Relaxed point defects in KNbSe2 (Cm)

Each is one defect in a periodic cell, named by the atoms that it adds and removes. Nearby atoms may have rearranged, and its site needn't be the most stable one. Unless it was free, the lattice is the bulk crystal's, which may come from another functional.

One interstitial Se atom (K12Nb12Se25, charge -2), loosely relaxed in r2SCAN+rVV10:
49
Lattice="-5.4053 -5.6256 7.7549 -5.4053 5.6256 7.7549 -7.5736 -5.6256 -7.7542" pbc="T T T"
K -8.558 -3.537 -3.81
Se -10.85 -7.569 -1.562
Se -10.856 -3.683 -1.556
Se -7.439 -1.883 -1.53
Se -8.067 -5.63 -1.415
Se -3.999 -3.28 -1.259
Nb -6.254 -4.122 -0.118
Nb -12.914 -7.088 -0.023
Nb -10.299 -5.629 0.005
Nb -12.925 -4.166 -0.022
Nb -9.488 -1.55 -0.014
Nb -0.314 -0.003 0.047
Nb -6.867 0.003 0.107
Nb -2.868 -1.467 0.174
Se -11.884 -9.202 1.274
Se -11.888 -2.056 1.269
Se -8.676 -7.485 1.379
Se -8.668 -3.769 1.379
Se -5.405 -1.87 1.471
Se -12.004 -5.628 1.892
Se -8.73 0.003 1.856
Se -1.931 -0.003 2.053
K -11.482 -0.003 3.153
K -4.302 -3.67 3.798
K -7.59 -1.991 3.836
K -7.594 1.983 3.839
K -10.696 -7.67 3.88
K -7.717 -5.626 3.874
K -10.701 -3.584 3.876
K -13.947 -2.089 3.934
K -4.397 0.001 3.86
K -14.18 -5.629 3.95
Se -10.651 -0.003 5.798
Se -6.641 -0.008 6.061
Se -16.281 -5.625 6.205
Se -12.844 -3.747 6.208
Se -6.407 -3.743 6.213
Se -6.408 3.74 6.211
Se -9.736 -5.628 6.367
Se -9.409 -2.35 6.497
Nb -11.67 -1.519 7.631
Nb -14.891 -4.066 7.737
Nb -9.004 0.001 7.711
Nb -8.277 -4.159 7.931
Se -10.806 -3.753 9.227
Se -7.549 -1.856 9.259
Se -7.548 1.853 9.263
Se -10.853 -0.01 9.522
K -9.698 -1.954 11.561

One interstitial Se atom (K12Nb12Se25, charge +1, atomic moments summing to 0.8 μB), relaxed in r2SCAN+rVV10:
49
Lattice="-5.4053 -5.6256 7.7549 -5.4053 5.6256 7.7549 -7.5736 -5.6256 -7.7542" pbc="T T T"
K -8.797 -3.21 -4.209
Se -7.112 -4.769 -2.467
Se -10.687 -3.742 -1.536
Se -7.481 -1.74 -1.477
Se -10.749 -7.606 -1.445
Se -7.817 -6.049 -0.69
Nb -6.217 -3.963 -0.131
Nb -3.034 -1.402 -0.056
Nb -12.824 -7.135 0.01
Nb -12.771 -4.062 -0.029
Nb -9.544 -1.471 -0.006
Nb -10.258 -5.621 0.141
Se -5.35 -1.884 1.328
Se -11.889 -1.846 1.349
Se -11.863 -9.396 1.409
Se -8.658 -3.67 1.43
Se -8.669 -7.632 1.513
Se -8.361 -0.026 1.74
Se -2.172 0.129 1.787
Se -12.058 -5.586 1.887
K -10.493 -0.179 3.595
K -10.872 -7.635 3.823
K -14.32 -5.556 3.838
K -7.619 -5.597 3.818
K -4.308 -3.698 3.77
K -10.756 -3.6 3.788
K -7.478 -2 3.868
K -13.912 -1.691 3.869
K -7.444 1.991 3.892
K -4.294 -0.194 4.029
Se -13.009 -3.762 5.967
Se -9.778 -5.576 6.062
Se -16.32 -5.584 6.208
Se -6.449 -3.631 6.224
Se -6.58 0.028 6.172
Se -9.546 2.149 6.162
Se -6.383 3.759 6.227
Se -9.775 -1.882 6.276
Nb -11.983 -5.316 7.744
Nb -8.599 -4.009 7.711
Nb -5.783 -5.528 7.76
Nb -14.848 -4.116 7.751
Nb -11.767 -2.487 7.825
Nb -8.957 0.29 7.753
Se -7.663 -1.725 9.007
Se -7.539 2.018 9.159
Se -10.856 -0.158 9.367
Se -10.608 -3.959 9.502
K -9.67 -1.908 11.658

One interstitial Se atom (K12Nb12Se25, charge -1, atomic moments summing to 0.9 μB), loosely relaxed in r2SCAN+rVV10:
49
Lattice="-5.4053 -5.6256 7.7549 -5.4053 5.6256 7.7549 -7.5736 -5.6256 -7.7542" pbc="T T T"
K -8.574 -3.566 -3.813
Se -7.453 -1.866 -1.576
Se -10.846 -7.579 -1.544
Se -10.85 -3.673 -1.549
Se -8.087 -5.627 -1.381
Se -4.01 -3.287 -1.282
Nb -6.319 -4.006 -0.119
Nb -12.913 -7.101 -0.011
Nb -10.311 -5.622 0.01
Nb -12.918 -4.149 -0.013
Nb -9.466 -1.567 -0.004
Nb -0.311 0.001 0.05
Nb -2.872 -1.475 0.139
Nb -6.861 -0.003 0.088
Se -11.877 -9.228 1.299
Se -11.883 -2.027 1.293
Se -8.678 -7.495 1.394
Se -8.673 -3.758 1.396
Se -5.406 -1.868 1.462
Se -12.015 -5.626 1.89
Se -8.686 0.002 1.852
Se -1.961 -0.004 2.02
K -11.337 -0.003 3.231
K -4.304 -3.695 3.803
K -7.577 -1.992 3.841
K -7.573 1.989 3.84
K -10.698 -7.636 3.863
K -14.204 -5.63 3.947
K -7.689 -5.628 3.881
K -10.705 -3.62 3.861
K -13.966 -2.068 3.935
K -4.406 -0.002 3.861
Se -10.726 -0.002 5.954
Se -6.632 -0.006 6.072
Se -16.281 -5.627 6.236
Se -12.853 -3.761 6.178
Se -6.399 -3.743 6.206
Se -6.397 3.744 6.203
Se -9.754 -5.63 6.356
Se -9.419 -2.343 6.474
Nb -11.731 -1.623 7.633
Nb -14.873 -4.056 7.747
Nb -8.933 0.002 7.699
Nb -8.286 -4.155 7.894
Se -10.806 -3.762 9.216
Se -7.545 -1.872 9.244
Se -7.546 1.869 9.248
Se -10.856 -0.009 9.415
K -9.701 -1.933 11.557

K in place of one Nb atom (K13Nb11Se24, charge +2), loosely relaxed in r2SCAN+rVV10:
48
Lattice="-5.4053 -5.6256 7.7549 -5.4053 5.6256 7.7549 -7.5736 -5.6256 -7.7542" pbc="T T T"
K -8.825 -3.612 -3.873
Se -10.982 -7.289 -1.722
Se -7.458 -1.91 -1.737
Se -7.681 -5.549 -1.536
Se -10.82 -3.721 -1.403
Nb -12.823 -7.181 0.031
Nb -6.412 -3.768 -0.037
Nb -9.334 -1.801 -0.042
Nb -2.869 -1.68 -0.021
Nb -6.619 -0.262 -0.019
Nb -10.15 -5.723 0.055
Se -8.657 -3.774 1.433
Se -12.259 -9.292 1.497
Se -8.548 -7.177 1.499
Se -11.852 -1.893 1.48
Se -5.272 -1.885 1.473
Se -8.501 -0.2 1.699
Se -12.023 -5.49 1.768
Se -2.165 -0.053 1.838
K -10.764 -7.551 3.671
K -7.614 1.948 3.716
K -10.917 0.083 3.8
K -4.547 0.179 3.849
K -10.664 -3.69 3.869
K -7.406 -2.025 3.941
K -14.186 -5.563 4.003
K -7.589 -5.53 3.983
K -4.286 -3.808 4.034
K -13.94 -2.004 3.972
Se -6.424 3.646 6.035
Se -9.715 -5.745 6.204
Se -9.659 -1.881 6.212
Se -6.656 0.029 6.249
Se -9.694 1.994 6.161
Se -16.359 -5.973 6.273
Se -12.621 -3.779 6.271
Se -6.465 -3.764 6.391
K -15.158 -3.743 7.743
Nb -11.694 -1.464 7.683
Nb -9.076 0.112 7.723
Nb -8.597 -4.152 7.834
Nb -5.49 1.788 7.759
Nb -5.711 5.341 7.787
Se -10.825 -3.719 9.127
Se -7.656 -1.802 9.088
Se -7.642 1.868 9.285
Se -10.894 0.141 9.472
K -9.681 -1.943 11.467

K in place of one Nb atom (K13Nb11Se24, charge -2, atomic moments summing to 1.7 μB), relaxed in r2SCAN+rVV10:
48
Lattice="-5.4053 -5.6256 7.7549 -5.4053 5.6256 7.7549 -7.5736 -5.6256 -7.7542" pbc="T T T"
K -8.766 -3.642 -3.843
Se -10.948 -7.266 -1.731
Se -7.68 -5.647 -1.585
Se -7.451 -2.005 -1.594
Se -10.803 -3.687 -1.515
Nb -6.27 -4.115 -0.062
Nb -12.811 -7.12 0.021
Nb -10.19 -5.618 0.044
Nb -12.802 -4.057 0.04
Nb -9.459 -1.643 0.003
Nb -3.04 -1.549 0.016
Nb -6.762 -0.128 0.021
Nb -0.438 -0.045 0.046
Se -8.597 -3.75 1.367
Se -5.365 -1.955 1.414
Se -11.904 -1.866 1.437
Se -12.223 -9.295 1.554
Se -8.556 -7.185 1.554
Se -8.586 -0.085 1.794
Se -11.97 -5.604 1.874
Se -2.219 -0.045 1.877
K -7.55 2.027 3.745
K -10.752 -7.607 3.76
K -10.648 -3.648 3.771
K -10.943 0.039 3.821
K -4.592 0.095 3.786
K -4.221 -3.729 3.919
K -13.957 -2.042 3.875
K -7.438 -1.992 3.877
K -7.583 -5.521 3.986
K -14.168 -5.647 4.053
Se -16.441 -5.853 6.203
Se -9.777 -5.682 6.167
Se -12.66 -3.73 6.179
Se -9.65 -1.908 6.177
Se -6.63 0.055 6.227
Se -9.661 1.931 6.15
Se -6.462 3.679 6.197
Se -6.437 -3.68 6.28
K -15.161 -3.694 7.723
Nb -11.675 -1.499 7.727
Nb -8.499 -4.139 7.779
Nb -9.063 0.032 7.75
Se -10.812 -3.723 9.137
Se -7.63 -1.837 9.147
Se -7.574 1.855 9.2
Se -10.821 0.021 9.572
K -9.701 -2.013 11.529

K in place of one Nb atom (K13Nb11Se24, charge -1, atomic moments summing to 0.8 μB), loosely relaxed in r2SCAN+rVV10:
48
Lattice="-5.4053 -5.6256 7.7549 -5.4053 5.6256 7.7549 -7.5736 -5.6256 -7.7542" pbc="T T T"
K -8.788 -3.656 -3.872
Se -10.945 -7.286 -1.724
Se -7.498 -1.981 -1.654
Se -7.671 -5.616 -1.549
Se -10.81 -3.699 -1.516
Nb -12.816 -7.132 0.024
Nb -10.196 -5.629 0.04
Nb -12.814 -4.065 0.038
Nb -6.272 -4.007 -0.045
Nb -9.481 -1.676 -0.012
Nb -3.034 -1.551 0.01
Nb -6.716 -0.23 -0.035
Nb -0.431 -0.055 0.049
Se -8.619 -3.758 1.358
Se -11.895 -1.877 1.439
Se -5.351 -1.904 1.464
Se -12.224 -9.301 1.55
Se -8.543 -7.177 1.562
Se -8.559 -0.147 1.745
Se -11.97 -5.606 1.868
Se -2.218 -0.056 1.873
K -10.748 -7.599 3.743
K -7.555 1.998 3.733
K -10.649 -3.656 3.789
K -10.927 0.049 3.813
K -4.569 0.128 3.83
K -4.222 -3.739 3.936
K -13.939 -2.028 3.907
K -7.459 -2.001 3.91
K -14.191 -5.613 3.992
K -7.581 -5.531 3.995
Se -9.664 1.963 6.144
Se -16.414 -5.878 6.234
Se -9.767 -5.68 6.167
Se -12.649 -3.759 6.212
Se -9.663 -1.893 6.201
Se -6.642 0.047 6.232
Se -6.454 3.667 6.196
Se -6.427 -3.695 6.278
Nb -11.688 -1.489 7.744
Nb -9.071 0.074 7.746
Nb -8.48 -4.134 7.78
K -15.143 -3.69 7.75
Se -10.812 -3.747 9.113
Se -7.641 -1.823 9.143
Se -7.585 1.866 9.202
Se -10.838 0.057 9.556
K -9.721 -2.003 11.515

K in place of one Se atom (K13Nb12Se23, charge +1), loosely relaxed in r2SCAN+rVV10:
48
Lattice="-5.4053 -5.6256 7.7549 -5.4053 5.6256 7.7549 -7.5736 -5.6256 -7.7542" pbc="T T T"
K -8.579 -3.703 -3.934
Se -10.86 -3.625 -1.671
Se -10.687 -7.593 -1.512
Se -7.679 -5.713 -1.526
Se -7.588 -2.041 -1.513
Nb -10.188 -5.431 -0.138
Nb -12.71 -7.102 0.021
Nb -6.24 -4.155 -0.039
Nb -12.787 -4.074 -0.006
Nb -9.591 -1.583 0.015
Nb -3.042 -1.486 -0.017
Nb -6.959 -0.085 -0.006
Nb -0.369 0.015 0.039
Se -8.622 -3.898 1.428
Se -11.911 -1.865 1.417
Se -5.4 -1.905 1.373
Se -11.76 -9.314 1.454
K -8.638 -7.472 1.745
Se -11.795 -5.586 1.826
Se -8.713 0.024 1.824
Se -2.183 0.015 1.818
K -7.428 -2.014 3.711
K -14.139 -5.63 3.843
K -4.241 -3.682 3.803
K -10.764 -3.584 3.847
K -13.984 -2.003 3.805
K -4.418 -0.081 3.876
K -10.948 0.001 3.915
K -7.401 1.778 4.048
K -10.963 -7.554 4.072
K -7.506 -5.406 4.177
Se -16.369 -5.789 6.077
Se -9.478 -1.896 6.08
Se -9.851 -5.593 6.196
Se -12.941 -3.703 6.238
Se -6.544 -0.052 6.228
Se -9.633 1.944 6.198
Se -6.42 3.723 6.22
Se -6.342 -3.597 6.316
Nb -15.09 -4.312 7.611
Nb -11.434 -1.613 7.589
Nb -8.474 -4.066 7.755
Nb -9 -0.008 7.768
Se -10.923 -3.746 9.156
Se -7.514 -1.871 9.168
Se -7.565 1.89 9.158
Se -10.878 -0.082 9.548
K -9.667 -2.046 11.418

K in place of one Se atom (K13Nb12Se23, charge +3), loosely relaxed in r2SCAN+rVV10:
48
Lattice="-5.4053 -5.6256 7.7549 -5.4053 5.6256 7.7549 -7.5736 -5.6256 -7.7542" pbc="T T T"
K -8.579 -3.726 -3.945
Se -10.913 -3.594 -1.671
Se -7.579 -2.083 -1.555
Se -10.686 -7.576 -1.4
Se -7.654 -5.741 -1.378
Nb -10.258 -5.369 -0.143
Nb -12.783 -7.079 0.03
Nb -12.836 -4.056 0.006
Nb -6.172 -4.079 -0.045
Nb -9.586 -1.649 0.008
Nb -3.077 -1.487 -0.017
Nb -6.945 -0.19 -0.018
Nb -0.344 0.026 0.046
Se -8.633 -3.938 1.429
Se -11.915 -1.858 1.41
Se -5.397 -1.895 1.399
Se -11.739 -9.317 1.455
K -8.626 -7.517 1.46
Se -11.852 -5.554 1.833
Se -8.725 -0.024 1.81
Se -2.176 0.003 1.806
K -7.422 -2.038 3.708
K -4.226 -3.661 3.848
K -13.975 -1.998 3.844
K -14.149 -5.628 3.865
K -10.768 -3.558 3.852
K -4.413 -0.081 3.875
K -10.963 0.014 3.922
K -10.906 -7.512 4.028
K -7.399 1.817 3.99
K -7.536 -5.47 4.145
Se -16.4 -5.864 6.078
Se -9.4 -1.877 6.087
Se -9.866 -5.569 6.214
Se -6.55 -0.022 6.196
Se -9.613 1.954 6.162
Se -6.444 3.731 6.247
Se -6.356 -3.628 6.3
Se -12.971 -3.693 6.4
Nb -15.135 -4.411 7.591
Nb -11.324 -1.592 7.581
Nb -8.462 -4.043 7.761
Nb -8.957 0.039 7.767
Se -10.907 -3.743 9.138
Se -7.51 -1.862 9.181
Se -7.572 1.912 9.175
Se -10.84 -0.04 9.544
K -9.677 -2.046 11.398

K in place of one Se atom (K13Nb12Se23, charge +2, atomic moments summing to 0.8 μB), relaxed in r2SCAN+rVV10:
48
Lattice="-5.4053 -5.6256 7.7549 -5.4053 5.6256 7.7549 -7.5736 -5.6256 -7.7542" pbc="T T T"
K -8.579 -3.725 -3.932
Se -10.887 -3.606 -1.671
Se -10.69 -7.579 -1.456
Se -7.58 -2.06 -1.542
Se -7.66 -5.735 -1.44
Nb -10.238 -5.395 -0.131
Nb -12.751 -7.091 0.029
Nb -12.815 -4.062 0.001
Nb -6.203 -4.111 -0.041
Nb -9.585 -1.62 0.01
Nb -3.06 -1.489 -0.018
Nb -6.951 -0.144 -0.015
Nb -0.355 0.018 0.042
Se -8.631 -3.919 1.434
Se -11.914 -1.86 1.415
Se -5.397 -1.898 1.387
Se -11.753 -9.317 1.461
K -8.611 -7.485 1.539
Se -11.839 -5.565 1.836
Se -8.716 -0.009 1.819
Se -2.18 0.006 1.811
K -7.421 -2.029 3.71
K -4.234 -3.667 3.828
K -13.98 -2.003 3.828
K -14.151 -5.627 3.862
K -10.771 -3.57 3.857
K -4.416 -0.075 3.875
K -10.959 0.004 3.917
K -10.921 -7.531 4.036
K -7.411 1.806 4.014
K -7.524 -5.446 4.154
Se -16.386 -5.827 6.078
Se -9.43 -1.887 6.081
Se -9.857 -5.582 6.204
Se -6.547 -0.034 6.211
Se -9.627 1.947 6.176
Se -6.432 3.728 6.233
Se -12.96 -3.696 6.327
Se -6.353 -3.617 6.308
Nb -15.12 -4.366 7.611
Nb -11.362 -1.607 7.591
Nb -8.471 -4.054 7.76
Nb -8.973 0.019 7.768
Se -10.912 -3.749 9.153
Se -7.513 -1.868 9.178
Se -7.567 1.905 9.169
Se -10.851 -0.055 9.548
K -9.672 -2.044 11.408

K in place of one Se atom (K13Nb12Se23, charge +4, atomic moments summing to 0.8 μB), relaxed in r2SCAN+rVV10:
48
Lattice="-5.4053 -5.6256 7.7549 -5.4053 5.6256 7.7549 -7.5736 -5.6256 -7.7542" pbc="T T T"
K -8.576 -3.729 -3.934
Se -10.902 -3.587 -1.667
Se -7.579 -2.071 -1.544
Se -10.678 -7.58 -1.407
Se -7.637 -5.761 -1.329
Nb -10.258 -5.373 -0.145
Nb -12.772 -7.086 0.025
Nb -12.832 -4.053 0.006
Nb -6.205 -4.011 -0.032
Nb -9.592 -1.625 0.012
Nb -3.067 -1.496 -0.023
Nb -6.958 -0.151 -0.006
Nb -0.343 0.01 0.047
Se -8.636 -3.918 1.424
Se -11.91 -1.869 1.403
Se -5.394 -1.875 1.401
Se -11.743 -9.314 1.454
K -8.635 -7.515 1.485
Se -11.846 -5.563 1.829
Se -8.739 -0.009 1.819
Se -2.176 0.011 1.797
K -7.413 -2.032 3.707
K -4.224 -3.662 3.849
K -10.777 -3.574 3.842
K -13.983 -2.004 3.829
K -14.134 -5.621 3.875
K -4.401 -0.068 3.888
K -10.984 -0.002 3.918
K -10.894 -7.532 4.021
K -7.414 1.82 3.985
K -7.565 -5.453 4.134
Se -16.391 -5.844 6.082
Se -9.388 -1.913 6.059
Se -9.877 -5.575 6.228
Se -6.554 -0.02 6.194
Se -9.606 1.925 6.194
Se -6.445 3.731 6.235
Se -6.349 -3.638 6.31
Se -12.96 -3.674 6.378
Nb -15.132 -4.386 7.592
Nb -11.29 -1.659 7.568
Nb -8.921 -0.034 7.743
Nb -8.469 -4.036 7.75
Se -10.91 -3.735 9.153
Se -7.509 -1.862 9.18
Se -7.588 1.884 9.16
Se -10.877 -0.028 9.511
K -9.682 -2.012 11.421

Nb in place of one K atom (K11Nb13Se24, charge +2), loosely relaxed in r2SCAN+rVV10:
48
Lattice="-5.4053 -5.6256 7.7549 -5.4053 5.6256 7.7549 -7.5736 -5.6256 -7.7542" pbc="T T T"
K -8.508 -3.613 -3.973
Se -7.816 -5.631 -1.654
Se -10.756 -7.536 -1.589
Se -10.773 -3.667 -1.561
Se -7.525 -1.884 -1.559
Nb -6.477 -4.012 -0.093
Nb -9.618 -1.479 -0.056
Nb -12.765 -7.179 -0.04
Nb -10.188 -5.619 0.019
Nb -12.795 -4.074 -0.014
Nb -3.005 -1.489 0.023
Nb -0.352 -0.049 -0.009
Nb -6.945 0.008 0.084
Se -8.647 -7.448 1.327
Se -11.886 -9.403 1.382
Se -8.689 -3.756 1.355
Se -11.865 -1.853 1.393
Se -5.445 -1.84 1.372
Se -11.959 -5.647 1.816
Se -8.844 0.028 1.841
Se -2.101 -0.014 1.854
K -10.709 -7.706 3.748
K -7.631 -5.616 3.845
K -10.764 -3.633 3.764
K -4.267 -3.575 3.776
K -13.901 -2.028 3.769
K -7.529 -1.971 3.753
K -4.413 0.032 3.84
K -7.544 1.98 3.759
K -14.186 -5.626 3.871
Nb -10.735 -0.028 5.597
Se -16.351 -5.606 6.111
Se -6.555 -0.011 6.128
Se -9.826 -5.673 6.173
Se -12.932 -3.709 6.222
Se -6.415 -3.718 6.214
Se -6.432 3.672 6.176
Se -9.567 -2.153 6.259
Se -9.618 2.062 6.389
Nb -11.729 -1.535 7.639
Nb -15.054 -4.088 7.716
Nb -8.819 -0.092 7.671
Nb -8.446 -4.198 7.758
Se -10.814 -3.73 9.125
Se -7.555 -1.923 9.118
Se -7.538 1.864 9.137
Se -10.757 0.088 9.398
K -9.677 -1.957 11.521

Nb in place of one K atom (K11Nb13Se24, charge +4), loosely relaxed in r2SCAN+rVV10:
48
Lattice="-5.4053 -5.6256 7.7549 -5.4053 5.6256 7.7549 -7.5736 -5.6256 -7.7542" pbc="T T T"
K -8.593 -3.639 -3.8
Se -10.788 -7.552 -1.535
Se -7.705 -5.636 -1.453
Se -7.469 -1.903 -1.475
Se -10.801 -3.702 -1.348
Nb -6.247 -4.063 0.016
Nb -12.974 -3.987 0.038
Nb -9.549 -1.552 0.007
Nb -3.097 -1.539 0.003
Nb -0.465 -0.131 -0.01
Nb -12.791 -7.292 0.117
Nb -10.053 -5.761 0.117
Se -11.897 -9.497 1.394
Se -8.501 -7.504 1.441
Se -8.654 -3.792 1.413
Se -5.41 -1.865 1.429
Se -11.924 -1.85 1.413
Se -8.652 -0.058 1.839
Se -2.222 0.023 1.818
Se -12.04 -5.452 1.853
Nb -10.801 -7.508 2.31
K -7.455 -2.04 3.832
K -4.29 -3.652 3.867
K -10.694 -3.597 3.9
K -13.992 -1.931 3.86
K -4.438 0.038 3.927
K -7.552 1.895 3.883
K -14.19 -5.64 4.014
K -7.639 -5.63 3.95
K -10.932 0.01 3.986
Se -9.875 -5.692 6.164
Se -12.874 -3.669 6.211
Se -9.574 -1.891 6.247
Se -9.739 2.019 6.159
Se -6.479 3.617 6.181
Se -16.343 -5.633 6.263
Se -6.437 -3.708 6.299
Se -6.546 -0.029 6.281
Nb -8.565 -4.13 7.734
Nb -11.585 -1.552 7.717
Nb -12.247 -5.567 7.8
Nb -14.872 -4.109 7.754
Nb -8.966 0.121 7.751
Se -10.799 -3.729 9.203
Se -7.528 -1.886 9.176
Se -7.59 1.918 9.227
Se -10.745 -0.009 9.563
K -9.612 -2.005 11.631

Nb in place of one K atom (K11Nb13Se24, charge -2), loosely relaxed in r2SCAN+rVV10:
48
Lattice="-5.4053 -5.6256 7.7549 -5.4053 5.6256 7.7549 -7.5736 -5.6256 -7.7542" pbc="T T T"
K -8.602 -3.596 -3.938
Se -4.404 -3.598 -1.702
Se -7.447 -1.829 -1.713
Se -10.759 -7.542 -1.552
Se -7.723 -5.62 -1.528
Se -10.757 -3.702 -1.489
Nb -9.457 -1.517 -0.061
Nb -12.74 -7.165 0.045
Nb -6.252 -4.135 0.006
Nb -3.039 -1.44 -0.008
Nb -6.973 -0.003 0.005
Nb -0.44 0.006 0.043
Nb -10.144 -5.662 0.072
Nb -12.731 -4.173 0.13
Se -8.618 -3.754 1.408
Se -11.855 -1.872 1.409
Se -5.41 -1.854 1.378
Se -11.848 -9.323 1.525
Se -8.731 -7.514 1.531
Se -8.683 -0.046 1.873
Se -2.225 0.038 1.87
Se -11.794 -5.834 2.026
K -10.745 -3.651 3.812
K -4.247 -3.596 3.806
K -13.955 -1.965 3.783
K -7.481 -2 3.845
K -7.571 1.993 3.845
K -14.22 -5.59 3.876
K -7.636 -5.633 3.912
K -10.965 0.025 3.93
K -4.488 0.039 3.925
Nb -10.89 -7.397 4.278
Se -9.84 -5.714 6.069
Se -16.361 -5.6 6.22
Se -6.395 -3.675 6.22
Se -12.939 -3.644 6.214
Se -9.688 -1.946 6.173
Se -6.399 3.662 6.244
Se -6.582 0.014 6.256
Nb -8.482 -4.146 7.693
Nb -9.111 0.062 7.692
Nb -14.925 -4.127 7.795
Nb -11.677 -1.484 7.765
Se -10.84 -3.74 9.145
Se -7.614 -1.875 9.103
Se -7.56 1.877 9.158
Se -10.785 0.009 9.613
K -9.648 -2.005 11.589

Nb in place of one K atom (K11Nb13Se24, charge +1, atomic moments summing to 0.8 μB), relaxed in r2SCAN+rVV10:
48
Lattice="-5.4053 -5.6256 7.7549 -5.4053 5.6256 7.7549 -7.5736 -5.6256 -7.7542" pbc="T T T"
K -8.497 -3.628 -3.974
Se -10.763 -7.547 -1.588
Se -7.831 -5.639 -1.629
Se -10.773 -3.681 -1.575
Se -7.529 -1.883 -1.575
Nb -6.427 -3.995 -0.11
Nb -12.762 -7.182 -0.025
Nb -10.197 -5.622 0.017
Nb -12.782 -4.08 -0.014
Nb -9.589 -1.501 -0.034
Nb -3.006 -1.475 0.02
Nb -0.371 -0.021 -0.012
Nb -6.953 0.007 0.071
Se -8.653 -7.469 1.342
Se -11.882 -9.402 1.381
Se -8.681 -3.76 1.355
Se -11.885 -1.851 1.378
Se -5.431 -1.846 1.381
Se -11.953 -5.643 1.828
Se -8.842 0.009 1.853
Se -2.114 -0.007 1.859
K -10.719 -7.704 3.747
K -10.757 -3.599 3.744
K -7.524 -1.966 3.748
K -7.661 -5.617 3.842
K -4.267 -3.61 3.771
K -13.9 -2.014 3.768
K -4.421 0.017 3.85
K -7.539 1.969 3.76
K -14.193 -5.625 3.868
Nb -10.751 -0.008 5.643
Se -16.336 -5.615 6.135
Se -6.552 -0.01 6.146
Se -9.821 -5.649 6.173
Se -12.928 -3.718 6.193
Se -6.423 -3.708 6.189
Se -9.565 -2.147 6.239
Se -6.43 3.693 6.17
Se -9.584 2.095 6.341
Nb -11.734 -1.581 7.634
Nb -14.997 -4.098 7.725
Nb -8.881 -0.059 7.679
Nb -8.432 -4.176 7.761
Se -10.815 -3.746 9.135
Se -7.553 -1.912 9.124
Se -7.547 1.874 9.136
Se -10.806 0.053 9.408
K -9.67 -1.96 11.518

Nb in place of one K atom (K11Nb13Se24, charge +3, atomic moments summing to 0.8 μB), loosely relaxed in r2SCAN+rVV10:
48
Lattice="-5.4053 -5.6256 7.7549 -5.4053 5.6256 7.7549 -7.5736 -5.6256 -7.7542" pbc="T T T"
K -8.568 -3.628 -3.802
Se -10.777 -7.555 -1.528
Se -7.686 -5.641 -1.462
Se -10.789 -3.693 -1.399
Se -7.496 -1.922 -1.419
Nb -6.252 -4.073 0.031
Nb -9.589 -1.525 0.036
Nb -3.096 -1.531 0.012
Nb -0.47 -0.099 -0.014
Nb -12.801 -7.232 0.07
Nb -10.074 -5.711 0.092
Nb -12.881 -3.991 0.058
Se -11.95 -9.505 1.377
Se -8.491 -7.513 1.379
Se -8.662 -3.791 1.427
Se -5.402 -1.863 1.442
Se -11.932 -1.849 1.438
Se -2.212 0.009 1.832
Se -12.026 -5.466 1.874
Se -8.66 -0.052 1.878
Nb -10.78 -7.557 2.266
K -4.253 -3.647 3.845
K -7.43 -2.036 3.824
K -10.712 -3.621 3.908
K -13.998 -1.957 3.862
K -4.442 0.029 3.928
K -7.566 1.937 3.886
K -14.155 -5.674 4.025
K -7.683 -5.637 3.952
K -10.943 0.037 3.987
Se -9.879 -5.679 6.19
Se -16.346 -5.639 6.226
Se -12.892 -3.673 6.233
Se -9.559 -1.898 6.184
Se -9.736 2 6.183
Se -6.474 3.633 6.196
Se -6.437 -3.697 6.273
Se -6.551 0.02 6.29
Nb -8.53 -4.127 7.746
Nb -11.528 -1.543 7.713
Nb -12.262 -5.562 7.818
Nb -14.904 -4.147 7.776
Nb -9.023 0.052 7.754
Se -10.795 -3.73 9.204
Se -7.527 -1.888 9.178
Se -7.566 1.898 9.191
Se -10.779 -0.006 9.595
K -9.621 -2.001 11.611

Nb in place of one Se atom (K12Nb13Se23, charge +1), loosely relaxed in r2SCAN+rVV10:
48
Lattice="-5.4053 -5.6256 7.7549 -5.4053 5.6256 7.7549 -7.5736 -5.6256 -7.7542" pbc="T T T"
K -8.548 -3.632 -3.928
Se -10.794 -7.473 -1.618
Se -10.799 -3.773 -1.608
Se -7.715 -5.625 -1.473
Se -7.474 -1.927 -1.528
Nb -9.656 -1.587 -0.203
Nb -12.737 -7.147 0.016
Nb -10.146 -5.628 0.023
Nb -12.745 -4.108 0.02
Nb -6.284 -4.094 0.038
Nb -3.021 -1.507 0.005
Nb -0.377 0 0.017
Nb -6.96 0.009 0.097
Se -11.78 -9.454 1.448
Se -8.656 -7.568 1.398
Se -8.65 -3.681 1.397
Se -11.783 -1.797 1.442
Se -5.442 -1.841 1.414
Nb -9.132 0.012 1.607
Se -2.16 0.001 1.849
Se -11.885 -5.631 1.872
K -4.256 -3.573 3.749
K -10.712 -3.648 3.846
K -13.942 -1.984 3.818
K -10.703 -7.604 3.852
K -14.169 -5.622 3.852
K -7.681 -5.624 3.862
K -7.46 -1.98 3.884
K -4.477 0.001 3.857
K -7.459 1.979 3.889
K -10.979 -0.002 4.192
Se -16.407 -5.621 6.026
Se -9.751 -5.629 6.183
Se -12.882 -3.69 6.216
Se -6.396 -3.679 6.243
Se -6.393 3.681 6.241
Se -9.654 -1.941 6.258
Se -6.593 -0.003 6.259
Se -9.65 1.94 6.261
Nb -15.062 -4.023 7.544
Nb -8.434 -4.116 7.759
Nb -11.688 -1.528 7.793
Nb -9.037 -0.004 7.821
Se -10.842 -3.781 9.173
Se -7.535 -1.891 9.176
Se -7.527 1.89 9.18
Se -10.828 0 9.623
K -9.649 -2.044 11.507
